Relaxed point defects in CuGa3Se5 (P1)

Each is one defect in a periodic cell, named by the atoms that it adds and removes. Nearby atoms may have rearranged, and its site needn't be the most stable one. Unless it was free, the lattice is the bulk crystal's, which may come from another functional.

One Cu vacancy (Cu6Ga21Se35), relaxed in r2SCAN+rVV10:
62
Lattice="-8.2449 -6.1694 -0.0513 -0.0133 0.0416 12.2285 -19.2134 -0.004 -6.1195" pbc="T T T"
Se -23.248 -5.531 -4.32
Ga -16.491 -1.089 -3.688
Se -15.126 -3.087 -3.065
Se -20.663 -3.161 -3.034
Cu -16.578 -4.962 -2.482
Se -12.352 -0.473 -1.804
Se -17.769 -0.518 -1.745
Se -6.795 -0.511 -1.741
Ga -19.124 -2.415 -1.276
Ga -13.552 -2.4 -1.248
Ga -8.106 -2.427 -1.217
Se -23.351 -4.397 -0.696
Se -17.963 -4.403 -0.618
Se -12.465 -4.426 -0.611
Se -20.665 -1.711 0.529
Se -15.163 -1.717 0.515
Se -9.697 -1.721 0.53
Se -4.194 -1.736 0.549
Ga -5.44 -3.776 1.127
Ga -21.979 -3.71 1.078
Ga -16.453 -3.705 1.1
Ga -10.961 -3.734 1.117
Se -15.054 -5.554 1.679
Se -9.554 -5.575 1.692
Se -26.012 -5.547 1.672
Se -20.549 -5.534 1.693
Ga -19.27 -1.106 2.43
Ga -13.786 -1.107 2.437
Ga -8.285 -1.134 2.443
Ga -2.764 -1.177 2.467
Se -17.865 -3.061 3.045
Se -12.379 -3.069 3.046
Se -6.88 -3.072 3.049
Cu -8.317 -4.953 3.64
Cu -24.803 -4.937 3.638
Cu -19.322 -4.932 3.647
Cu -13.828 -4.947 3.633
Se -15.025 -0.486 4.381
Se -9.547 -0.493 4.366
Se -4.06 -0.501 4.36
Ga -21.846 -2.391 4.901
Ga -16.355 -2.391 4.903
Ga -10.86 -2.407 4.9
Ga -5.333 -2.447 4.911
Se -20.694 -4.377 5.515
Se -15.209 -4.39 5.499
Se -9.712 -4.402 5.502
Se -6.944 -1.697 6.639
Se -17.931 -1.693 6.654
Se -12.428 -1.703 6.653
Ga -13.723 -3.687 7.242
Ga -8.209 -3.7 7.231
Ga -19.234 -3.668 7.29
Se -17.812 -5.532 7.79
Se -12.312 -5.536 7.799
Ga -11.052 -1.086 8.602
Ga -5.554 -1.105 8.559
Se -9.631 -3.055 9.16
Se -4.146 -3.051 9.168
Cu -11.086 -4.927 9.756
Se -1.308 -0.48 10.484
Se -6.979 -4.379 11.619
